Relaxed surfaces of LiNb8O10 (Pmmm)

Miller indices refer to the conventional cell with roughly a = 4.2 Å, b = 4.2 Å, c = 12.7 Å. A slab's termination, or an adsorbate's site, needn't be the most stable one. Unless it was free, the lattice is the bulk crystal's, which may come from another functional.

A (001) slab (2 Li, 16 Nb and 20 O atoms), relaxed in RPBE with the first 12 atoms held:
38
Lattice="4.1899 0 0 0 8.5587 0 0 0 25.4935" pbc="T T F"
O 2.095 0 11.666
O 0 2.14 11.666
Nb 2.095 2.14 11.666
O 2.095 4.279 11.666
O 0 6.419 11.666
Nb 2.095 6.419 11.666
O 0 0 13.752
Nb 2.095 0 13.817
Nb 0 2.14 13.834
O 0 4.279 13.752
Nb 2.095 4.279 13.817
Nb 0 6.419 13.834
O 2.095 0 7.427
O 0 2.14 7.421
O 2.095 4.279 7.427
O 0 6.419 7.421
Nb 2.095 2.14 7.527
Nb 2.095 6.419 7.527
Nb 2.095 0 9.46
Nb 0 2.14 9.47
Nb 2.095 4.279 9.46
Nb 0 6.419 9.47
O 0 0 9.59
O 0 4.279 9.59
O 2.095 0 15.928
O 0 2.14 15.927
Nb 2.095 2.14 15.913
O 2.095 4.279 15.928
O 0 6.419 15.927
Nb 2.095 6.419 15.913
Nb 2.095 0 17.943
Nb 2.095 4.279 17.943
Li 0 2.14 18.105
Li 0 6.419 18.105
O 0 0 18.217
O 2.095 2.14 18.225
O 0 4.279 18.217
O 2.095 6.419 18.225

A (001) slab with N added as an adsorbate (4 Li, 1 N, 32 Nb and 40 O atoms), relaxed in RPBE with the first 48 atoms held:
77
Lattice="8.3798 0 0 0 8.5587 0 0 0 25.4935" pbc="T T F"
O 2.095 0 6.177
O 6.285 0 6.177
O 0 2.14 6.171
O 4.19 2.14 6.171
O 2.095 4.279 6.177
O 6.285 4.279 6.177
O 0 6.419 6.171
O 4.19 6.419 6.171
Nb 2.095 2.14 6.277
Nb 6.285 2.14 6.277
Nb 2.095 6.419 6.277
Nb 6.285 6.419 6.277
Nb 2.095 0 8.21
Nb 6.285 0 8.21
Nb 0 2.14 8.22
Nb 4.19 2.14 8.22
Nb 2.095 4.279 8.21
Nb 6.285 4.279 8.21
Nb 0 6.419 8.22
Nb 4.19 6.419 8.22
O 0 0 8.34
O 4.19 0 8.34
O 0 4.279 8.34
O 4.19 4.279 8.34
O 2.095 0 10.416
O 6.285 0 10.416
O 0 2.14 10.416
Nb 2.095 2.14 10.416
O 4.19 2.14 10.416
Nb 6.285 2.14 10.416
O 2.095 4.279 10.416
O 6.285 4.279 10.416
O 0 6.419 10.416
Nb 2.095 6.419 10.416
O 4.19 6.419 10.416
Nb 6.285 6.419 10.416
O 0 0 12.502
O 4.19 0 12.502
O 0 4.279 12.502
O 4.19 4.279 12.502
Nb 2.095 0 12.567
Nb 6.285 0 12.567
Nb 0 2.14 12.584
Nb 4.19 2.14 12.584
Nb 2.095 4.279 12.567
Nb 6.285 4.279 12.567
Nb 0 6.419 12.584
Nb 4.19 6.419 12.584
O 2.094 0.026 14.643
Nb 2.095 2.082 14.558
Nb 6.285 2.134 14.608
O 0.004 2.159 14.658
O 4.186 2.159 14.659
O 2.095 4.281 14.677
O 6.285 4.251 14.686
Nb 6.285 6.39 14.686
O 0 6.472 14.671
Nb 2.095 6.489 14.676
O 4.19 6.472 14.671
O 6.285 8.549 14.695
Nb 6.285 0.232 16.722
Nb 2.096 4.548 16.67
Nb 6.286 4.541 16.684
O 2.095 2.307 16.796
Li 0.02 2.331 16.868
Li 4.17 2.331 16.864
O 6.284 2.342 16.852
O 2.095 6.649 16.933
O 6.285 6.623 16.93
Li 0.002 6.668 16.935
Li 4.189 6.669 16.931
O 0.019 4.513 16.958
O 4.168 4.513 16.957
O 4.369 0.206 17.167
O 8.2 0.206 17.168
Nb 2.098 0.23 17.508
N 2.097 0.295 19.192

A (001) slab (4 Li, 32 Nb and 40 O atoms), relaxed in RPBE with the first 48 atoms held:
76
Lattice="8.3798 0 0 0 8.5587 0 0 0 25.4935" pbc="T T F"
O 2.095 0 6.177
O 6.285 0 6.177
O 0 2.14 6.171
O 4.19 2.14 6.171
O 2.095 4.279 6.177
O 6.285 4.279 6.177
O 0 6.419 6.171
O 4.19 6.419 6.171
Nb 2.095 2.14 6.277
Nb 6.285 2.14 6.277
Nb 2.095 6.419 6.277
Nb 6.285 6.419 6.277
Nb 2.095 0 8.21
Nb 6.285 0 8.21
Nb 0 2.14 8.22
Nb 4.19 2.14 8.22
Nb 2.095 4.279 8.21
Nb 6.285 4.279 8.21
Nb 0 6.419 8.22
Nb 4.19 6.419 8.22
O 0 0 8.34
O 4.19 0 8.34
O 0 4.279 8.34
O 4.19 4.279 8.34
O 2.095 0 10.416
O 6.285 0 10.416
O 0 2.14 10.416
Nb 2.095 2.14 10.416
O 4.19 2.14 10.416
Nb 6.285 2.14 10.416
O 2.095 4.279 10.416
O 6.285 4.279 10.416
O 0 6.419 10.416
Nb 2.095 6.419 10.416
O 4.19 6.419 10.416
Nb 6.285 6.419 10.416
O 0 0 12.502
O 4.19 0 12.502
O 0 4.279 12.502
O 4.19 4.279 12.502
Nb 2.095 0 12.567
Nb 6.285 0 12.567
Nb 0 2.14 12.584
Nb 4.19 2.14 12.584
Nb 2.095 4.279 12.567
Nb 6.285 4.279 12.567
Nb 0 6.419 12.584
Nb 4.19 6.419 12.584
Nb 2.095 2.108 14.679
Nb 6.285 2.108 14.679
O 0 2.185 14.664
O 4.19 2.186 14.664
O 2.094 4.242 14.708
O 6.286 4.243 14.708
Nb 2.095 6.388 14.681
Nb 6.285 6.387 14.68
O 0 6.465 14.664
O 4.19 6.465 14.664
O 2.096 8.523 14.709
O 6.284 8.523 14.709
Nb 2.092 0.38 16.69
Nb 6.282 0.381 16.69
Nb 2.097 4.659 16.689
Nb 6.287 4.659 16.689
Li 0.003 2.474 16.871
Li 4.186 2.472 16.869
Li 0 6.75 16.871
Li 4.19 6.752 16.872
O 0 0.334 16.996
O 4.192 0.334 16.996
O 2.094 2.437 16.955
O 6.285 2.437 16.953
O 4.189 4.613 16.996
O 8.378 4.614 16.996
O 2.095 6.716 16.953
O 6.284 6.716 16.953
